Relaxed crystal structures

CrSbO4 (Pna21), relaxed in r2SCAN+U:
{"group": "Pna2_1", "cell": {"a": 5.571, "b": 9.034, "c": 5.074}, "sites": [["Cr", "4a", 0.9084, 0.1254, 0.25], ["Sb", "4a", 0.8977, 0.6253, 0.2353], ["O", "4a", 0.1451, 0.2577, 0.4144], ["O", "4a", 0.1314, 0.7571, 0.4123], ["O", "4a", 0.1372, 0.991, 0.0727], ["O", "4a", 0.138, 0.4883, 0.0727]]}

YCrSbO6 (Cc), relaxed in r2SCAN+U:
{"group": "Cc", "cell": {"a": 5.083, "b": 8.9, "c": 9.733, "beta": 90.53}, "sites": [["Y", "4a", 0, -0.0035, 0], ["Cr", "4a", 0.499, 0.1644, 0.2501], ["Sb", "4a", 0.5092, 0.8352, 0.2499], ["O", "4a", 0.2034, 0.1804, 0.1392], ["O", "4a", 0.6449, 1.0018, 0.138], ["O", "4a", 0.6807, 0.3194, 0.1432], ["O", "4a", 0.8257, 0.1799, 0.3573], ["O", "4a", 0.3759, 0.0104, 0.3597], ["O", "4a", 0.3311, 0.3193, 0.3622]]}

Cr3O4 (I41/amd), relaxed in r2SCANh:
{"group": "I4_1/amd", "origin": 2, "cell": {"a": 6.179, "c": 7.542}, "sites": [["Cr", "4a", 0, 0.75, 0.125], ["Cr", "8d", 0, 0, 0.5], ["O", "16h", 0, 0.4555, 0.2393]]}
